Relaxed surfaces of NiMn3Y2 (R-3m)

Miller indices refer to the conventional cell with roughly a = 5.5 Å, c = 12.5 Å. A slab's termination, or an adsorbate's site, needn't be the most stable one. Unless it was free, the lattice is the bulk crystal's, which may come from another functional.

A (0001) slab (18 Mn, 6 Ni and 12 Y atoms), relaxed in r2SCAN:
36
Lattice="5.3371 0 0 0 9.3932 0 0 0 28.6055" pbc="T T F"
Y 5.293 0.542 8.081
Ni 2.679 1.745 8.141
Y 2.514 4.521 8.158
Mn 4.118 7.13 9.693
Mn 1.46 7.251 9.775
Mn 2.64 0.118 9.909
Mn 5.225 4.787 9.936
Mn 1.33 2.491 10.012
Mn 4.071 2.561 9.957
Y 5.295 0.115 11.487
Y 2.586 4.923 11.485
Ni 0.05 3.323 12.134
Ni 2.724 7.996 12.074
Y 2.646 1.768 12.64
Y 5.271 6.437 12.611
Mn 5.281 1.757 14.296
Mn 1.389 4.148 14.292
Mn 4.057 4.069 14.313
Mn 2.612 6.459 14.309
Mn 1.421 8.757 14.287
Mn 4.089 8.853 14.318
Y 2.603 1.779 15.994
Y 5.315 6.449 15.965
Ni 0.055 0.22 16.531
Ni 2.719 4.893 16.472
Y 5.254 3.293 17.12
Y 2.626 8.101 17.119
Mn 1.403 5.655 18.648
Mn 3.998 5.726 18.593
Mn 2.555 3.429 18.67
Mn 5.308 8.099 18.696
Mn 4.128 0.966 18.831
Mn 1.449 1.086 18.913
Y 5.182 3.696 20.447
Ni 0.011 6.471 20.464
Y 2.624 7.675 20.524
